Relaxed surfaces of Al3Sn2Nb15 (R-3)

Miller indices refer to the conventional cell with roughly a = 7.4 Å, c = 45.3 Å. A slab's termination, or an adsorbate's site, needn't be the most stable one. Unless it was free, the lattice is the bulk crystal's, which may come from another functional.

A (10-11) slab (12 Al, 60 Nb and 8 Sn atoms), relaxed in r2SCAN with the first 29 atoms held:
80
Lattice="7.405 0 0 -3.7025 15.2357 0 0 0 27.4384" pbc="T T F"
Nb 1.854 1.368 11.56
Nb -0.938 10.522 11.784
Sn 3.703 14.324 11.837
Nb 4.659 2.915 11.87
Nb 1.831 12.062 12.121
Nb 0.875 6.054 12.454
Al 3.703 9.864 12.469
Nb -0.879 13.674 12.46
Nb -1.793 7.681 12.775
Nb 6.438 1.584 13.082
Sn 3.703 5.442 13.096
Nb 0.951 9.122 13.062
Nb 1.866 3.129 13.379
Al 3.703 0.9 13.74
Nb -0.905 4.739 13.699
Nb -2.798 12.297 13.78
Nb 1.836 13.906 14.1
Nb 0.967 0.216 14.397
Nb 2.751 7.914 14.417
Sn 0 11.593 14.383
Nb -1.909 9.354 14.704
Nb 4.582 3.362 15.019
Al 0 7.171 15.01
Nb 2.828 10.981 15.025
Nb 1.872 4.974 15.358
Sn 0 2.711 15.642
Nb -0.957 14.12 15.609
Nb 4.64 6.513 15.695
Nb 5.551 0.432 15.919
Nb 1.009 11.676 7.652
Al 3.714 15.157 7.714
Sn 3.734 10.601 7.934
Nb -1.674 12.769 7.866
Nb 0.687 14.439 8.141
Nb -1.003 6.998 8.305
Nb 1.746 8.299 8.508
Nb 0.915 2.599 8.808
Nb -0.757 10.116 8.774
Al 3.705 6.204 8.859
Nb 5.746 3.934 9.019
Sn 3.701 1.84 9.246
Nb 2.672 13.195 9.301
Nb 0.783 5.637 9.367
Nb -1.78 14.687 9.604
Nb 4.693 8.685 9.945
Nb 6.563 1.232 9.953
Al 0.014 12.536 10.064
Nb 1.795 10.28 10.192
Nb -2.704 11.855 10.496
Nb 2.681 4.252 10.584
Al -0.018 8.072 10.634
Nb 5.61 5.775 10.866
Nb 2.697 7.48 11.136
Nb 0.919 14.998 11.151
Al -0.006 3.591 11.28
Al 3.711 13.438 16.173
Nb 1.009 9.55 16.338
Nb 2.787 2.045 16.358
Nb -1.901 11.252 16.617
Al 3.723 8.962 16.844
Nb 1.031 12.793 16.891
Nb -0.98 5.161 17.028
Nb 1.896 6.755 17.289
Al 3.697 4.52 17.389
Nb 0.8 0.554 17.512
Nb -0.982 8.349 17.536
Nb 5.511 2.383 17.895
Nb 2.923 11.404 18.097
Nb 1.066 3.809 18.18
Sn -0.004 15.201 18.256
Nb -2.035 13.114 18.42
Al 0.009 10.832 18.616
Nb 2.778 14.379 18.606
Nb 4.464 6.93 18.702
Nb 1.961 8.744 18.972
Nb 4.713 10.028 19.174
Nb 3.084 2.635 19.291
Nb 5.319 4.314 19.608
Sn -0.036 6.457 19.574
Nb 2.691 5.394 19.791

A (10-11) slab (12 Al, 60 Nb and 8 Sn atoms), relaxed in r2SCAN with the first 31 atoms held:
80
Lattice="7.405 0 0 -3.7025 15.2357 0 0 0 27.1587" pbc="T T F"
Al 3.703 2.679 11.242
Nb -2.815 14.103 11.267
Nb 5.556 0.468 11.601
Nb 2.765 9.622 11.825
Nb 0.957 2.016 11.911
Sn 0 13.424 11.878
Nb -1.872 11.162 12.162
Nb 4.577 5.154 12.494
Al 0 8.964 12.51
Nb 2.823 12.774 12.5
Nb 1.909 6.781 12.816
Nb 2.736 0.684 13.122
Sn 0 4.542 13.136
Nb 4.654 8.222 13.102
Nb 5.569 2.229 13.419
Nb 2.798 3.839 13.74
Al 0 0 13.78
Nb 0.905 11.397 13.821
Nb -1.866 13.006 14.141
Sn 3.703 10.694 14.424
Nb 0.967 14.552 14.438
Nb -0.951 7.014 14.458
Nb 1.793 8.455 14.745
Nb 0.879 2.462 15.06
Al 3.703 6.271 15.05
Nb -0.875 10.081 15.066
Nb 5.574 4.074 15.398
Nb 2.746 13.22 15.649
Sn 3.703 1.811 15.682
Nb 0.938 5.614 15.736
Nb -1.854 14.768 15.959
Nb 4.702 10.758 7.691
Al -0.007 14.232 7.735
Nb 6.507 3.133 7.863
Nb 2.016 11.845 7.896
Sn 0.023 9.681 7.977
Nb -3.008 13.477 8.15
Nb 2.624 6.121 8.305
Nb 5.398 7.418 8.532
Nb 4.676 1.583 8.782
Nb 2.932 9.205 8.808
Al -0.016 5.402 8.928
Nb 1.9 3.168 9.019
Sn 0.051 0.865 9.285
Nb 4.493 4.73 9.327
Nb -1.045 12.296 9.349
Nb 1.901 13.769 9.639
Nb 2.864 0.312 9.984
Nb 0.977 7.797 10.018
Al 3.708 11.636 10.103
Nb -1.92 9.373 10.232
Nb 0.994 10.958 10.529
Nb 6.395 3.332 10.584
Al 3.668 7.158 10.652
Nb 1.885 4.903 10.919
Nb -1.046 6.594 11.209
Al 0.012 12.541 16.214
Nb 6.478 1.141 16.4
Nb 4.704 8.629 16.362
Nb 1.791 10.319 16.675
Al 0.014 8.065 16.868
Nb -2.671 11.891 16.932
Nb 2.766 4.234 17.061
Nb 5.573 5.92 17.255
Al 0.011 3.634 17.46
Nb 2.682 7.381 17.552
Nb 0.819 14.893 17.565
Nb 1.813 1.439 17.945
Nb -0.789 10.489 18.114
Nb 4.764 2.949 18.183
Sn 3.68 14.269 18.318
Nb 1.657 12.18 18.454
Al 3.725 9.906 18.646
Nb -0.931 13.437 18.65
Nb 0.708 6.093 18.709
Nb -1.725 7.843 19.017
Nb 6.821 1.669 19.218
Nb 1.043 8.984 19.221
Nb 1.912 3.353 19.482
Sn 3.773 5.563 19.589

A (01-12) slab (12 Al, 60 Nb and 8 Sn atoms), relaxed in r2SCAN:
80
Lattice="7.405 0 0 0 15.6792 0 0 0 27.0311" pbc="T T F"
Nb 4.995 2.642 7.616
Sn 0.143 12.979 7.846
Nb 6.309 5.972 7.994
Nb 4.793 14.106 8.018
Al 3.557 5.041 8.095
Nb 0.711 4.368 8.43
Nb 2.959 12.291 8.447
Nb 1.65 7.149 8.639
Nb 2.099 15.097 8.612
Sn 3.774 9.482 8.938
Nb 2.637 2.621 9.031
Nb 0.993 10.442 9.068
Al 7.314 1.694 9.265
Nb 4.595 0.815 9.63
Nb 6.621 8.641 9.641
Nb 5.588 11.726 9.655
Nb 5.507 3.875 9.761
Nb 4.649 6.917 10.059
Nb 6.498 14.731 10.073
Al 7.354 6.051 10.535
Al 3.753 13.906 10.56
Nb 2.661 5.256 10.728
Nb 1.009 13.042 10.722
Nb 1.842 0.363 10.964
Nb 1.827 8.229 10.955
Nb 2.81 11.278 11.23
Nb 0.81 3.457 11.385
Al 0.03 10.455 11.691
Sn 3.641 2.615 11.751
Nb 4.679 9.554 11.91
Nb 6.485 1.745 12.043
Nb 5.54 4.767 12.319
Nb 5.594 12.594 12.252
Nb 6.457 7.832 12.518
Nb 4.602 15.642 12.655
Al 3.726 6.944 12.848
Sn 7.398 14.777 12.927
Nb 0.962 6.022 13.157
Nb 2.802 13.96 13.211
Nb 1.941 9.123 13.458
Nb 1.762 1.31 13.573
Nb 0.901 12.153 13.82
Nb 2.74 4.412 13.874
Sn 3.709 11.335 14.104
Al 7.382 3.489 14.183
Nb 6.506 10.471 14.376
Nb 4.651 2.601 14.513
Nb 5.567 5.667 14.712
Nb 5.514 13.519 14.779
Nb 4.622 8.689 14.989
Nb 6.429 0.88 15.121
Sn 0.062 7.818 15.281
Al 3.673 15.657 15.34
Nb 2.892 6.976 15.646
Nb 0.892 14.834 15.801
Nb 1.875 2.204 16.076
Nb 1.861 10.07 16.067
Nb 1.042 5.177 16.303
Nb 2.694 13.07 16.309
Al 3.754 4.382 16.496
Al 7.354 12.206 16.471
Nb 6.458 3.516 16.972
Nb 4.61 11.381 16.958
Nb 5.6 6.558 17.27
Nb 4.486 1.792 17.39
Nb 6.513 9.618 17.401
Nb 5.519 14.386 17.376
Al 3.793 8.739 17.766
Nb 1.066 7.812 18
Nb 2.71 15.671 17.963
Sn 7.333 0.951 18.093
Nb 2.052 3.285 18.392
Nb 1.603 11.015 18.419
Nb 2.991 6.065 18.601
Nb 0.744 13.822 18.584
Al 0.146 5.392 18.937
Nb 4.799 4.461 19.038
Nb 6.315 12.007 19.013
Sn 3.56 13.133 19.185
Nb 6.113 7.791 19.415

A (0001) slab (12 Al, 60 Nb and 8 Sn atoms), relaxed in r2SCAN with the first 34 atoms held:
80
Lattice="7.405 0 0 0 12.8259 0 0 0 29.865" pbc="T T F"
Sn 0 0 11.925
Sn 3.703 6.413 11.925
Nb 4.582 0.525 12.656
Nb 1.866 2.182 12.656
Nb 4.659 3.705 12.656
Nb 0.879 6.938 12.656
Nb 5.569 8.595 12.656
Nb 0.957 10.118 12.656
Al 0 4.275 13.407
Al 3.703 10.688 13.407
Nb 6.5 1.639 14.205
Nb 2.735 4.81 14.205
Nb 5.574 6.377 14.205
Nb 2.798 8.052 14.205
Nb 6.438 11.223 14.205
Nb 1.872 12.79 14.205
Sn 3.703 2.138 14.986
Sn 0 8.551 14.986
Nb 0.875 2.687 15.682
Nb 5.592 4.312 15.682
Nb 0.938 5.827 15.682
Nb 4.577 9.1 15.682
Nb 1.89 10.724 15.682
Nb 4.64 12.24 15.682
Al 0 0 16.43
Al 3.703 6.413 16.43
Nb 2.751 0.482 17.248
Nb 5.612 2.141 17.248
Nb 2.745 3.789 17.248
Nb 6.454 6.895 17.248
Nb 1.909 8.554 17.248
Nb 6.447 10.202 17.248
Al 0 4.275 17.941
Al 3.703 10.688 17.941
Al 0.008 0.004 7.712
Nb 2.99 0.661 8.241
Nb 5.367 2.268 8.275
Nb 2.76 3.433 8.275
Nb 6.734 7.064 8.315
Nb 1.584 8.729 8.272
Nb 6.454 9.924 8.28
Sn 0.003 4.273 8.767
Sn 3.695 10.696 8.797
Nb 5.502 0.111 9.661
Nb 1.057 1.59 9.669
Nb 4.523 4.691 9.657
Nb 1.807 6.574 9.652
Nb 4.781 7.984 9.652
Nb 0.851 11.121 9.668
Al 3.702 2.125 10.528
Al 0 8.564 10.543
Nb 6.425 2.684 11.094
Nb 1.888 4.246 11.07
Nb 6.498 5.931 11.067
Nb 2.74 9.067 11.083
Nb 5.566 10.645 11.108
Nb 2.8 12.325 11.119
Nb 0.969 1.644 18.721
Nb 4.655 4.757 18.705
Nb 1.795 6.421 18.712
Nb 4.652 8.083 18.741
Nb 5.484 12.821 18.749
Nb 0.955 11.158 18.75
Al 3.704 2.146 19.307
Al 7.403 8.54 19.293
Nb 6.362 2.694 20.147
Nb 6.552 5.962 20.145
Nb 1.884 4.167 20.153
Nb 2.641 9.141 20.16
Nb 5.571 10.538 20.163
Nb 2.891 12.385 20.155
Sn -0.001 0.001 21.024
Sn 3.705 6.411 20.996
Nb 4.653 0.841 21.537
Nb 2.034 2.009 21.534
Nb 0.945 7.173 21.533
Nb 5.821 8.371 21.546
Nb 0.671 10.038 21.501
Nb 4.412 3.625 21.565
Al 7.395 4.274 22.123

A (10-14) slab (12 Al, 60 Nb and 8 Sn atoms), relaxed in r2SCAN:
80
Lattice="7.405 0 0 0 17.3399 0 0 0 25.3494" pbc="T T F"
Nb 0.653 1.203 7.638
Sn 7.361 4.057 7.618
Nb 6.716 9.827 7.627
Nb 1.615 8.165 7.933
Al 7.396 12.615 7.892
Nb 5.825 16.828 7.874
Nb 0.957 15.696 8.048
Nb 6.36 6.993 8.13
Nb 2.815 3.745 8.632
Nb 4.531 12.147 8.587
Sn 3.715 14.961 8.67
Nb 5.599 1.858 8.86
Nb 1.821 10.537 8.903
Al 3.676 6.403 8.967
Nb 2.644 0.477 9.064
Nb 4.703 9.179 9.076
Nb 0.866 6.018 9.619
Nb 6.568 14.67 9.572
Nb 5.52 4.369 9.881
Nb 1.924 12.926 9.871
Al 0.007 0.033 10.076
Nb 0.947 2.738 10.11
Al 7.377 8.703 10.054
Nb 6.408 11.363 10.143
Nb 2.7 8.36 10.689
Nb 4.67 16.961 10.67
Nb 1.838 15.405 10.95
Nb 5.612 6.718 10.968
Sn 3.704 2.372 11.052
Al 3.709 11.025 11.066
Nb 4.635 13.738 11.233
Nb 2.694 5.097 11.251
Nb 6.49 2.075 11.821
Nb 0.953 10.653 11.836
Nb 1.919 0.347 12.124
Nb 5.533 9.091 12.134
Sn 0.018 13.4 12.126
Al 7.385 4.77 12.155
Nb 0.88 7.476 12.442
Nb 6.439 16.123 12.411
Nb 4.668 4.379 12.939
Nb 2.823 13.026 12.907
Nb 1.784 2.815 13.226
Sn 3.684 7.102 13.223
Nb 5.575 11.411 13.216
Al 3.723 15.732 13.195
Nb 4.617 1.087 13.528
Nb 2.75 9.849 13.513
Nb 6.473 6.764 14.117
Nb 1.008 15.406 14.098
Sn 7.404 0.79 14.297
Al 7.399 9.477 14.284
Nb 1.865 5.098 14.4
Nb 5.495 13.784 14.381
Nb 6.438 3.541 14.679
Nb 1.003 12.142 14.66
Nb 2.756 0.424 15.24
Nb 4.7 9.14 15.207
Al 3.696 3.129 15.274
Al 3.731 11.799 15.296
Nb 1.778 7.576 15.478
Nb 5.588 16.134 15.468
Nb 2.836 14.484 15.73
Nb 4.539 5.832 15.777
Nb 1.059 2.686 16.285
Nb 6.405 11.324 16.274
Nb 1.882 9.965 16.446
Al 0.027 14.099 16.382
Nb 5.508 1.304 16.489
Sn 7.392 5.541 16.68
Nb 0.887 16.757 16.718
Nb 6.576 8.355 16.763
Nb 4.747 13.509 17.219
Nb 2.745 4.806 17.301
Nb 2.088 12.337 17.416
Nb 5.283 3.674 17.476
Al 3.711 7.887 17.458
Nb 3.049 1.959 17.712
Nb 4.392 10.675 17.722
Sn 3.746 16.445 17.731

A (01-15) slab (12 Al, 60 Nb and 8 Sn atoms), relaxed in r2SCAN with the first 35 atoms held:
80
Lattice="7.405 0 0 3.7025 18.4877 0 0 0 25.2504" pbc="T T F"
Nb 0.958 0.822 11.291
Nb 2.828 2.736 11.297
Sn 7.405 3.622 11.251
Nb 4.607 4.548 11.296
Nb 6.526 6.455 11.282
Sn 3.703 7.355 11.277
Nb 8.292 8.268 11.299
Nb 2.815 10.17 11.275
Sn 7.405 11.083 11.298
Nb 4.582 11.983 11.292
Nb 6.5 13.891 11.278
Sn 3.703 14.816 11.323
Nb 8.28 15.702 11.277
Nb 10.15 17.616 11.283
Al 7.405 18.463 11.287
Nb 5.515 1.797 12.623
Nb 1.836 5.497 12.635
Nb 5.556 9.202 12.641
Nb 9.277 12.922 12.645
Nb 5.612 16.664 12.628
Nb 8.357 17.514 13.826
Nb 2.765 0.921 13.859
Nb 0.967 2.715 13.883
Al 3.703 3.675 13.908
Nb 6.448 4.616 13.877
Nb 4.669 6.417 13.912
Al 7.405 7.365 13.904
Nb 2.736 8.314 13.895
Nb 8.362 10.114 13.93
Al 3.703 11.056 13.899
Nb 6.438 12.016 13.924
Nb 4.64 13.809 13.948
Al 7.405 14.758 13.902
Al 3.703 18.46 13.905
Nb 10.156 15.705 13.981
Nb 5.174 8.825 7.444
Nb 2.247 5.842 7.458
Nb 9.603 13.281 7.461
Nb 5.161 16.28 7.478
Nb 0.954 2.83 8.695
Al 3.709 3.685 8.687
Nb 6.609 4.558 8.664
Al 7.42 7.375 8.652
Nb 2.757 8.317 8.739
Nb 8.277 10.225 8.671
Al 3.708 11.068 8.652
Nb 6.547 11.941 8.668
Al 7.393 14.763 8.656
Al 3.707 18.442 8.698
Nb 2.778 0.814 8.789
Nb 4.675 6.402 8.76
Nb 4.645 13.83 8.768
Nb 10.146 15.724 8.769
Nb 8.207 17.587 8.751
Nb 5.495 1.767 9.882
Nb 1.831 5.486 9.878
Nb 5.587 9.257 9.861
Nb 9.249 12.913 9.866
Nb 5.606 16.654 9.903
Nb 9.257 12.916 15.204
Nb 5.548 1.803 15.295
Nb 1.848 5.522 15.337
Nb 5.613 9.202 15.323
Nb 5.489 16.588 15.313
Nb 0.879 0.842 16.329
Nb 2.815 2.759 16.315
Nb 4.578 4.563 16.338
Nb 6.501 6.457 16.314
Nb 8.291 8.266 16.336
Nb 4.517 12.059 16.349
Nb 10.259 17.547 16.349
Nb 2.751 10.231 16.363
Nb 6.532 13.862 16.362
Nb 8.4 15.548 16.372
Al 3.705 14.741 16.527
Sn 7.405 18.4 16.598
Sn 7.402 3.655 16.653
Sn 3.704 7.401 16.665
Sn 7.341 11.062 16.742
Nb 9.333 12.969 17.675

A (01-18) slab (18 Al, 90 Nb and 12 Sn atoms), relaxed in r2SCAN with the first 46 atoms held:
120
Lattice="7.405 0 0 0 22.8037 0 0 0 27.6883" pbc="T T F"
Nb 1.836 5.606 11.632
Sn 0 11.349 11.613
Nb 5.592 17.068 11.578
Al 0 22.741 11.601
Nb 2.765 0.871 11.774
Nb 4.582 12.227 11.814
Nb 0.967 2.611 12.209
Nb 6.5 14.087 12.238
Nb 1.793 20.594 12.404
Al 3.703 3.54 12.454
Nb 5.556 9.211 12.489
Sn 3.703 14.977 12.494
Nb 6.448 4.464 12.64
Nb 0.875 15.85 12.653
Nb 4.669 6.208 13.086
Nb 2.745 17.712 13.098
Nb 5.533 1.436 13.246
Al 0 7.133 13.296
Nb 1.872 12.83 13.346
Al 0 18.535 13.296
Nb 2.736 8.059 13.506
Nb 4.66 19.358 13.494
Nb 6.53 21.22 13.94
Nb 0.957 9.803 13.952
Nb 1.849 5.056 14.103
Al 3.703 10.727 14.138
Sn 3.703 22.093 14.098
Nb 5.612 16.476 14.188
Nb 0.905 0.18 14.354
Nb 6.438 11.655 14.383
Nb 2.823 2.04 14.778
Nb 4.64 13.395 14.818
Sn 0 2.917 14.979
Nb 5.569 8.66 14.96
Al 0 14.329 14.991
Nb 1.813 20.002 15.014
Nb 4.59 3.8 15.21
Nb 2.751 15.232 15.285
Nb 0.951 17.029 15.549
Nb 6.518 5.657 15.624
Nb 1.89 12.259 15.82
Al 3.703 17.932 15.844
Nb 5.539 0.797 15.875
Sn 3.703 6.54 15.855
Nb 6.467 18.866 16.016
Nb 0.879 7.418 16.056
Nb 6.126 10.853 7.556
Sn 7.325 19.862 8.143
Nb 4.787 7.543 8.24
Nb 1.552 13.737 8.241
Nb 5.24 2.663 8.332
Al 0.134 8.479 8.298
Nb 2.668 18.704 8.36
Nb 2.973 9.163 8.502
Nb 4.462 20.515 8.592
Al 3.622 0.534 9.028
Nb 1.071 11.016 8.964
Al 3.77 11.971 9.029
Nb 2.001 6.385 9.069
Nb 5.348 17.839 9.066
Nb 6.335 22.515 9.056
Nb 0.861 1.352 9.426
Nb 6.459 12.879 9.376
Sn 0.021 4.154 9.698
Nb 4.558 14.701 9.692
Nb 2.827 3.148 9.792
Nb 5.569 9.853 9.802
Nb 1.875 21.246 9.799
Al 7.37 15.541 9.913
Nb 2.82 16.48 10.132
Nb 4.569 5.004 10.182
Nb 6.523 6.824 10.466
Nb 0.899 18.237 10.524
Nb 1.887 13.496 10.642
Nb 5.531 2.017 10.68
Sn 3.735 7.727 10.857
Al 3.668 19.135 10.873
Nb 0.966 8.601 10.977
Nb 6.422 20.004 10.996
Nb 4.616 21.814 11.264
Nb 2.828 10.47 11.377
Nb 2.754 9.243 16.489
Nb 4.658 20.587 16.538
Al 0.006 21.554 16.616
Sn 7.4 10.199 16.679
Nb 5.516 15.825 16.745
Nb 1.854 4.397 16.807
Nb 4.549 11.023 16.968
Nb 2.779 22.41 16.989
Nb 1.002 1.425 17.341
Nb 6.378 12.914 17.28
Al 3.738 2.315 17.427
Al 3.675 13.681 17.434
Nb 5.533 8.031 17.655
Nb 1.866 19.425 17.68
Nb 6.478 3.201 17.8
Nb 0.964 14.562 17.792
Nb 2.906 16.335 18.038
Nb 4.605 4.994 18.164
Al 7.374 5.918 18.359
Nb 5.58 0.219 18.495
Nb 1.899 11.628 18.488
Sn 0.038 17.294 18.513
Nb 4.626 18.233 18.45
Nb 2.729 6.868 18.571
Nb 6.51 20.087 18.79
Nb 0.794 8.598 18.933
Al 3.6 9.458 19.226
Nb 5.377 14.98 19.179
Nb 0.974 21.835 19.192
Nb 2.071 3.657 19.255
Nb 6.301 10.325 19.316
Sn 3.756 20.88 19.469
Nb 2.931 0.929 19.682
Nb 4.464 12.287 19.729
Nb 4.746 2.759 19.95
Al 7.285 12.924 19.887
Nb 5.212 7.192 19.953
Nb 2.702 14.024 19.955
Sn 0.091 1.653 20.192

A (0 1 -1 11) slab (18 Al, 90 Nb and 12 Sn atoms), relaxed in r2SCAN with the first 49 atoms held:
120
Lattice="7.405 0 0 3.7025 27.9369 0 0 0 25.8823" pbc="T T F"
Nb 9.198 15.337 10.853
Al 3.703 5.321 11.068
Nb 2.745 12.383 11.101
Nb 8.292 26.249 11.076
Nb 9.241 23.179 11.277
Al 7.405 13.167 11.422
Nb 8.372 20.132 11.392
Nb 6.438 6.202 11.451
Nb 5.569 3.154 11.567
Nb 4.66 13.95 11.743
Nb 6.518 0.084 11.767
Al 3.703 21.013 11.775
Nb 5.612 10.996 11.991
Sn 3.703 0.922 12.129
Nb 4.64 7.855 12.145
Nb 6.448 21.897 12.099
Nb 5.533 18.813 12.238
Nb 0.879 1.759 12.461
Al 7.405 8.752 12.458
Nb 6.53 15.723 12.465
Nb 5.556 26.612 12.671
Sn 3.703 16.561 12.755
Nb 4.669 23.554 12.805
Nb 2.751 9.6 12.886
Nb 1.89 6.58 12.964
Nb 8.31 17.403 13.143
Nb 2.798 3.533 13.163
Al 7.405 24.436 13.153
Nb 9.218 14.356 13.342
Nb 8.357 11.336 13.42
Nb 10.141 25.319 13.501
Sn 7.405 4.374 13.551
Nb 9.254 22.26 13.635
Nb 4.577 5.213 13.841
Al 3.703 12.183 13.848
Nb 2.823 19.176 13.845
Nb 5.574 2.123 14.068
Nb 6.467 13.08 14.161
Sn 7.405 20.013 14.177
Nb 8.362 26.975 14.207
Nb 5.496 9.939 14.316
Nb 4.59 20.851 14.539
Al 3.703 27.86 14.531
Nb 6.447 6.986 14.563
Nb 5.539 17.782 14.739
Nb 2.735 0.804 14.914
Al 3.703 7.769 14.884
Nb 4.67 14.734 14.855
Nb 5.569 25.693 15.029
Nb 4.976 20.978 7.64
Nb 6.327 17.704 7.941
Nb 2.261 0.867 7.965
Al 3.598 18.617 8.016
Nb 4.859 25.716 8.23
Nb 8.181 19.246 8.442
Al 7.574 26.509 8.387
Nb 2.691 5.264 8.588
Sn 7.322 6.369 8.572
Nb 9.135 16.522 8.559
Nb 10.354 27.229 8.752
Nb 8.322 13.24 8.878
Nb 9.384 24.274 8.891
Al 3.68 14.227 9.119
Nb 10.141 21.017 9.129
Sn 7.377 22.034 9.141
Nb 5.346 4.224 9.175
Nb 4.521 7.059 9.16
Nb 4.717 1.001 9.399
Nb 6.625 14.97 9.406
Nb 5.695 12.157 9.591
Al 7.438 1.919 9.721
Nb 5.533 19.772 9.784
Nb 4.582 22.806 9.778
Nb 6.45 8.878 9.874
Sn 3.669 9.805 9.943
Nb 4.656 16.707 9.917
Nb 2.799 2.79 10.059
Nb 5.585 27.666 10.116
Nb 6.523 24.584 10.286
Nb 1.881 7.508 10.439
Nb 8.205 10.647 10.527
Al 7.381 17.557 10.501
Nb 0.948 4.493 10.734
Nb 2.721 18.416 10.686
Sn 3.711 25.409 10.818
Al 7.42 15.618 15.114
Nb 8.404 8.579 15.216
Nb 6.474 22.628 15.236
Nb 0.828 2.433 15.516
Nb 1.93 5.607 15.543
Sn 3.689 23.467 15.492
Nb 2.758 16.435 15.585
Nb 2.908 10.284 15.796
Al 3.725 3.354 15.866
Nb 1.813 13.428 15.875
Nb 8.312 24.302 16.028
Nb 6.404 4.196 16.222
Nb 8.314 18.147 16.229
Nb 9.238 21.201 16.179
Nb 5.735 0.993 16.448
Sn 7.433 11.139 16.367
Nb 4.655 12.073 16.425
Nb 10.346 26.094 16.532
Al 3.673 19.023 16.574
Nb 5.395 8.805 16.716
Nb 4.566 6.003 16.843
Nb 6.409 19.919 16.897
Nb 4.672 27.912 17.048
Al 7.343 6.708 17.148
Nb 6.586 13.893 17.107
Nb 5.748 16.699 17.079
Sn 7.429 26.859 17.121
Nb 2.775 7.688 17.387
Nb 5.547 24.514 17.395
Nb 4.493 21.649 17.561
Sn 3.784 14.559 17.742
Nb 8.414 15.664 17.663
Al 7.273 22.339 17.916
Nb 9.969 23.128 18.079
Nb 8.876 20.078 18.337

A (10-17) slab (18 Al, 90 Nb and 12 Sn atoms), relaxed in r2SCAN with the first 56 atoms held:
120
Lattice="7.405 0 0 -3.7025 21.2477 0 0 0 29.503" pbc="T T F"
Nb 1.866 4.754 11.659
Nb -0.958 11.399 11.837
Nb 4.59 0.772 11.943
Sn 3.703 16.657 11.958
Nb 1.872 7.416 12.143
Nb 6.438 3.338 12.344
Nb 4.654 13.886 12.376
Al 0 19.284 12.364
Nb 1.89 9.919 12.569
Sn 0 0.593 12.838
Nb 4.582 5.921 12.835
Nb -0.875 16.55 12.839
Nb 1.909 12.559 13.007
Al 3.703 3.183 13.28
Nb -0.967 8.519 13.255
Nb -2.735 19.094 13.305
Nb 1.793 15.054 13.554
Nb 2.823 0.444 13.726
Sn 0 5.772 13.723
Nb 4.577 11.063 13.722
Nb 1.813 17.694 13.992
Nb 0.967 3.027 14.216
Al 3.703 8.329 14.197
Nb -0.951 13.727 14.185
Nb 1.831 20.197 14.418
Nb 2.815 5.593 14.618
Sn 0 10.956 14.603
Nb -2.745 16.214 14.724
Nb 5.539 1.611 14.902
Nb 0.957 8.198 15.13
Al 3.703 13.486 15.104
Nb -0.938 18.761 15.068
Nb 5.551 4.11 15.307
Nb 2.798 10.752 15.506
Nb 0.905 0.129 15.607
Al 0 16.065 15.557
Nb 5.556 6.772 15.806
Nb 2.746 2.684 15.984
Nb 0.938 13.368 16.046
Al 3.703 18.643 16.01
Nb 5.569 9.271 16.212
Nb 2.745 15.915 16.39
Nb 0.887 5.289 16.496
Sn 0 21.173 16.511
Nb -1.831 11.932 16.696
Al 0 2.552 16.917
Nb 2.736 7.854 16.897
Nb 0.951 18.402 16.929
Nb -1.813 14.435 17.122
Sn 3.703 5.11 17.391
Nb 0.879 10.438 17.388
Nb 2.828 21.066 17.392
Nb -1.793 17.075 17.56
Al 0 7.699 17.833
Nb 2.735 13.036 17.808
Nb 4.67 2.362 17.858
Nb -2.539 17.451 7.782
Al 3.637 14.827 8.031
Sn 0.173 17.29 8.223
Nb 1.05 1.551 8.546
Nb 2.993 12.062 8.494
Nb 0.803 14.467 8.795
Nb 2.535 3.956 8.934
Al 3.628 19.879 8.897
Sn 3.823 1.306 9.076
Nb 5.357 10.53 9.24
Nb 2.827 17.193 9.244
Nb 0.931 6.505 9.38
Nb -1.905 13.061 9.538
Nb 0.767 19.765 9.656
Al -0.058 3.814 9.761
Nb 2.64 9.385 9.763
Nb -1.804 15.647 9.823
Sn 3.739 6.481 9.957
Nb 6.55 1.085 10.093
Nb 1.007 11.795 10.06
Nb -1.846 18.315 10.3
Nb 4.541 3.689 10.602
Al -0.006 8.969 10.647
Nb 2.697 14.218 10.557
Nb -1.812 20.876 10.705
Nb -0.848 6.245 10.994
Nb 0.927 16.812 11.034
Al 3.675 11.58 11.109
Nb 1.869 2.236 11.251
Nb 2.675 19.405 11.447
Nb 4.563 8.896 11.459
Al 0 14.122 11.508
Nb -1.905 19.559 18.201
Sn 3.755 10.25 18.302
Nb 0.915 15.551 18.334
Nb 6.444 5.046 18.389
Nb 1.776 0.972 18.545
Al 0.001 12.835 18.6
Nb 4.753 7.447 18.815
Nb 2.762 18.19 18.839
Nb 1.834 3.523 19.053
Sn 3.788 15.438 19.233
Nb -0.87 10.105 19.323
Nb 0.93 20.717 19.258
Nb 1.786 6.17 19.352
Nb 4.815 12.679 19.606
Al -0.089 18.016 19.587
Nb 6.463 2.043 19.73
Nb 1.781 8.592 19.744
Nb 4.562 4.581 20.089
Nb -0.86 15.015 20.149
Al 3.74 20.612 20.082
Nb 1.739 11.318 20.168
Al 3.664 1.879 20.396
Nb -0.649 7.257 20.437
Nb -2.793 17.98 20.502
Nb 1.777 13.727 20.568
Nb 1.668 16.494 20.911
Nb -0.89 20.491 20.992
Sn -0.034 4.478 21.165
Nb -0.603 12.362 21.212
Nb 1.081 1.717 21.267
Nb 1.837 19.09 21.428
Nb 5.53 0.418 21.734
